Relaxed structures: Pm-3n Nb3Ge(100) on Pnna GeAsSe(001)

2 cells of Nb3Ge(100) on 1 of GeAsSe(001), with [010] along [100]; the film is strained by −0.8% and −0.8% in the plane and +0.8% along its normal. The learned potential PET-MAD placed the film on the substrate, for up to three pairs of terminations. DFT then relaxed up to 6 Å on each side of the interface, with the rest of the substrate held and the rest of the film rigid, and the same atoms of each slab alone.

The interface (16 As, 26 Ge, 30 Nb and 16 Se atoms), relaxed in r2SCAN+rVV10:
88
Lattice="5.0911 0 0 0 10.1889 0 0 0 48" pbc="T T F"
Se 4.739 1.583 7.061
Se 2.9 8.609 7.058
As 2.148 4.232 7.336
As 0.402 5.965 7.335
Ge 3.823 0 8.543
Ge 1.03 2.556 8.735
Ge 1.521 7.64 8.736
Ge 3.821 5.096 8.939
As 2.145 0.879 10.135
As 0.406 9.315 10.14
Se 4.718 3.491 10.414
Se 2.925 6.698 10.414
Se 2.181 3.502 13.037
Se 0.365 6.687 13.037
As 4.691 0.873 13.272
As 2.945 9.316 13.272
Ge 1.273 5.094 14.523
Ge 3.595 2.547 14.699
Ge 4.041 7.642 14.699
Ge 1.273 0 14.874
As 4.691 4.222 16.125
As 2.945 5.967 16.125
Se 2.181 1.592 16.36
Se 0.365 8.597 16.36
Se 4.726 1.592 18.959
Se 2.91 8.597 18.959
As 2.146 4.222 19.194
As 0.4 5.967 19.194
Ge 3.818 0 20.445
Ge 1.05 2.547 20.62
Ge 1.496 7.642 20.62
Ge 3.818 5.094 20.796
As 2.146 0.873 22.047
As 0.4 9.316 22.047
Se 4.726 3.502 22.282
Se 2.91 6.687 22.282
Se 2.355 3.83 24.914
As 2.907 9.204 24.888
As 4.552 0.848 25.018
Se 0.134 6.584 25.029
Ge 1.484 0.358 26.342
Ge 1.834 5.607 26.398
Ge 3.635 7.493 26.532
Ge 3.148 2.307 26.552
As 4.112 5.483 28.518
Se 4.082 0.418 28.575
As 1.435 4.086 28.638
Se 1.49 8.92 28.62
Nb 4.013 2.875 29.141
Nb 4.046 7.873 29.228
Nb 0.223 0.07 30.846
Nb 2.755 0.068 30.837
Nb 2.775 5.188 30.829
Ge 1.494 2.57 30.924
Nb 0.234 5.193 30.871
Ge 1.5 7.63 31.018
Nb 4.036 2.64 31.933
Nb 4.04 7.754 31.966
Nb 1.493 3.879 33.349
Ge 4.037 0.103 33.383
Nb 1.492 1.363 33.372
Ge 4.031 5.188 33.402
Nb 1.489 6.45 33.434
Nb 1.497 8.98 33.395
Nb 4.036 2.632 34.658
Nb 4.039 7.739 34.679
Nb 0.214 0.085 35.971
Nb 2.766 0.085 35.971
Ge 1.489 2.632 35.971
Nb 0.214 5.18 35.971
Nb 2.766 5.179 35.971
Ge 1.489 7.727 35.971
Nb 4.035 2.631 37.282
Nb 4.035 7.725 37.282
Ge 4.035 0.083 38.477
Nb 1.49 1.359 38.538
Nb 1.491 3.907 38.536
Ge 4.035 5.178 38.477
Nb 1.49 6.453 38.538
Nb 1.491 9.002 38.536
Nb 4.037 2.633 39.977
Nb 4.037 7.728 39.977
Nb 0.171 0.084 40.977
Nb 2.814 0.088 40.975
Ge 1.492 2.638 40.979
Nb 0.171 5.178 40.977
Nb 2.814 5.182 40.975
Ge 1.492 7.733 40.979

The strained slab of Pm-3n Nb3Ge(100) alone (10 Ge and 30 Nb atoms), relaxed in r2SCAN+rVV10:
40
Lattice="5.0911 0 0 0 10.1889 0 0 0 25.6" pbc="T T F"
Nb 4.037 2.651 7.127
Nb 4.037 7.745 7.127
Ge 1.492 2.652 8.301
Ge 1.492 7.746 8.301
Nb 0.184 0.105 8.41
Nb 2.801 0.104 8.41
Nb 0.184 5.199 8.41
Nb 2.801 5.199 8.41
Nb 4.038 2.651 9.547
Nb 4.038 7.745 9.547
Ge 4.038 0.104 10.946
Nb 1.493 1.379 10.884
Nb 1.492 3.923 10.884
Ge 4.038 5.198 10.946
Nb 1.493 6.473 10.884
Nb 1.492 9.018 10.884
Nb 4.038 2.651 12.197
Nb 4.038 7.745 12.197
Nb 0.217 0.104 13.482
Nb 2.769 0.103 13.482
Ge 1.493 2.651 13.482
Nb 0.217 5.198 13.482
Nb 2.769 5.198 13.482
Ge 1.493 7.745 13.482
Nb 4.038 2.649 14.792
Nb 4.038 7.743 14.792
Ge 4.039 0.102 15.988
Nb 1.493 1.377 16.049
Nb 1.494 3.925 16.047
Ge 4.039 5.196 15.988
Nb 1.493 6.472 16.049
Nb 1.494 9.02 16.047
Nb 4.041 2.651 17.487
Nb 4.041 7.746 17.487
Nb 0.174 0.102 18.488
Nb 2.817 0.106 18.486
Ge 1.495 2.657 18.489
Nb 0.174 5.196 18.488
Nb 2.817 5.2 18.486
Ge 1.495 7.751 18.489

The interface (16 As, 26 Ge, 30 Nb and 16 Se atoms), relaxed in r2SCAN+rVV10:
88
Lattice="5.0911 0 0 0 10.1889 0 0 0 48" pbc="T T F"
Se 4.739 1.583 6.624
Se 2.9 8.609 6.622
As 2.148 4.232 6.9
As 0.402 5.965 6.899
Ge 3.823 0 8.106
Ge 1.03 2.556 8.298
Ge 1.521 7.64 8.3
Ge 3.821 5.096 8.503
As 2.145 0.879 9.699
As 0.406 9.315 9.704
Se 4.718 3.491 9.978
Se 2.925 6.698 9.978
Se 2.181 3.502 12.601
Se 0.365 6.687 12.601
As 4.691 0.873 12.836
As 2.945 9.316 12.836
Ge 1.273 5.094 14.087
Ge 3.595 2.547 14.262
Ge 4.041 7.642 14.262
Ge 1.273 0 14.438
As 4.691 4.222 15.689
As 2.945 5.967 15.689
Se 2.181 1.592 15.924
Se 0.365 8.597 15.924
Se 4.726 1.592 18.523
Se 2.91 8.597 18.523
As 2.146 4.222 18.758
As 0.4 5.967 18.758
Ge 3.818 0 20.009
Ge 1.05 2.547 20.184
Ge 1.496 7.642 20.184
Ge 3.818 5.094 20.36
As 2.146 0.873 21.61
As 0.4 9.316 21.61
Se 4.726 3.502 21.846
Se 2.91 6.687 21.846
Se 0.19 6.532 24.371
Se 2.451 3.625 24.638
As 3.184 9.468 24.56
As 4.86 1.075 24.757
Ge 1.727 5.559 25.928
Ge 3.767 7.461 26.004
Ge 1.54 0.096 26.142
Ge 3.786 2.65 26.336
As 0.26 4.172 27.537
Se 0.565 8.531 27.505
Se 2.502 1.182 28.212
As 3.838 6.027 28.508
Nb 0.782 2.341 29.882
Nb 0.809 7.39 29.931
Nb 0.721 9.928 29.872
Nb 0.829 4.859 30.033
Ge 3.351 3.575 30.2
Ge 3.296 8.685 30.174
Nb 3.341 1.035 31.009
Nb 3.295 6.14 31.103
Ge 0.767 1.04 32.471
Nb 2.048 3.572 32.545
Ge 0.775 6.146 32.539
Nb 2.041 8.689 32.546
Nb 4.574 8.688 32.534
Nb 4.58 3.592 32.567
Nb 3.314 1.034 33.749
Nb 3.32 6.137 33.773
Nb 0.761 2.313 35.093
Ge 3.308 3.588 35.093
Nb 0.764 4.863 35.094
Nb 0.761 7.408 35.093
Ge 3.308 8.682 35.093
Nb 0.764 9.957 35.094
Nb 3.312 1.04 36.4
Nb 3.312 6.135 36.4
Ge 0.766 1.039 37.609
Ge 0.766 6.133 37.609
Nb 2.034 3.586 37.691
Nb 4.585 3.587 37.693
Nb 2.034 8.681 37.691
Nb 4.585 8.681 37.693
Nb 3.313 1.038 39.05
Nb 3.313 6.133 39.05
Nb 0.761 2.265 40.199
Ge 3.303 3.583 40.242
Nb 0.76 4.908 40.191
Nb 0.761 7.36 40.199
Ge 3.303 8.678 40.242
Nb 0.76 10.003 40.191
Nb 3.3 1.033 41.464
Nb 3.3 6.127 41.464

The strained slab of Pm-3n Nb3Ge(100) alone (10 Ge and 30 Nb atoms), relaxed in r2SCAN+rVV10:
40
Lattice="5.0911 0 0 0 10.1889 0 0 0 25.6" pbc="T T F"
Nb 1.236 0.183 7.097
Nb 1.235 2.614 7.097
Ge 3.781 3.946 7.064
Nb 1.236 5.277 7.097
Nb 1.236 7.708 7.097
Ge 3.781 9.04 7.064
Nb 3.781 1.398 8.091
Nb 3.781 6.493 8.092
Ge 1.235 1.398 9.601
Nb 2.515 3.946 9.557
Nb 5.048 3.945 9.557
Ge 1.235 6.492 9.601
Nb 2.515 9.04 9.557
Nb 5.048 9.04 9.557
Nb 3.781 1.398 10.819
Nb 3.781 6.493 10.819
Nb 1.236 0.126 12.119
Nb 1.234 2.671 12.117
Ge 3.78 3.945 12.118
Nb 1.236 5.22 12.119
Nb 1.234 7.766 12.117
Ge 3.78 9.04 12.118
Nb 3.784 1.398 13.425
Nb 3.784 6.492 13.425
Ge 1.238 1.397 14.634
Ge 1.238 6.491 14.634
Nb 2.507 3.944 14.716
Nb 5.057 3.944 14.718
Nb 2.507 9.038 14.716
Nb 5.057 9.039 14.718
Nb 3.786 1.396 16.075
Nb 3.786 6.49 16.075
Nb 1.232 0.171 17.216
Nb 1.234 2.623 17.224
Nb 1.232 5.266 17.216
Nb 1.234 7.717 17.224
Ge 3.776 3.941 17.267
Ge 3.776 9.035 17.267
Nb 3.773 1.39 18.488
Nb 3.773 6.485 18.488
